Relaxed structures: Im-3m Na(100) on Pm-3m ScAl3(100)

1 cell of Na(100) on 1 of ScAl3(100), with [010] along [010]; the film is strained by −2.5% and −2.5% in the plane and +4.0% along its normal. The learned potential PET-MAD placed the film on the substrate, for up to three pairs of terminations. DFT then relaxed up to 6 Å on each side of the interface, with the rest of the substrate held and the rest of the film rigid, and the same atoms of each slab alone.

The interface (Al9Na6Sc3), relaxed in r2SCAN+rVV10:
18
Lattice="4.0794 0 0 0 4.0794 0 0 0 36" pbc="T T F"
Al 2.039 2.045 6.529
Sc 0 0.003 6.551
Al 2.042 0.006 8.558
Al 0 2.043 8.558
Sc 0 0.001 10.633
Al 2.041 2.042 10.625
Al 2.04 0 12.664
Al 0.001 2.04 12.664
Sc 0.001 4.078 14.707
Al 2.041 2.038 14.783
Al 0.001 2.037 16.778
Al 2.041 4.077 16.778
Na 0.003 4.074 19.081
Na 2.046 2.031 20.668
Na 0.016 4.061 23.013
Na 2.059 2.018 25.318
Na 0.02 4.056 27.467
Na 2.065 2.019 29.717

The strained slab of Im-3m Na(100) alone (Na6), relaxed in r2SCAN+rVV10:
6
Lattice="4.0794 0 0 0 4.0794 0 0 0 24" pbc="T T F"
Na 0.03 4.053 6.486
Na 2.068 2.013 8.663
Na 0.027 4.052 10.869
Na 2.066 2.013 13.073
Na 0.027 4.051 15.222
Na 2.072 2.014 17.473

The interface (Al9Na6Sc3), relaxed in r2SCAN+rVV10:
18
Lattice="4.0794 0 0 0 4.0794 0 0 0 38.4" pbc="T T F"
Al 2.038 0.002 7.306
Al 0.001 2.037 7.307
Al 2.039 2.041 9.348
Sc 4.077 4.078 9.407
Al 2.04 0.001 11.437
Al 4.077 2.039 11.437
Sc 0 0 13.486
Al 2.039 2.04 13.476
Al 2.04 0 15.521
Al 0 2.04 15.521
Al 2.04 2.04 17.364
Sc 0 0 17.608
Na 2.035 2.047 20.34
Na 4.073 0.009 22.472
Na 2.031 2.051 24.741
Na 4.067 0.012 27.007
Na 2.028 2.051 29.157
Na 4.073 0.013 31.407
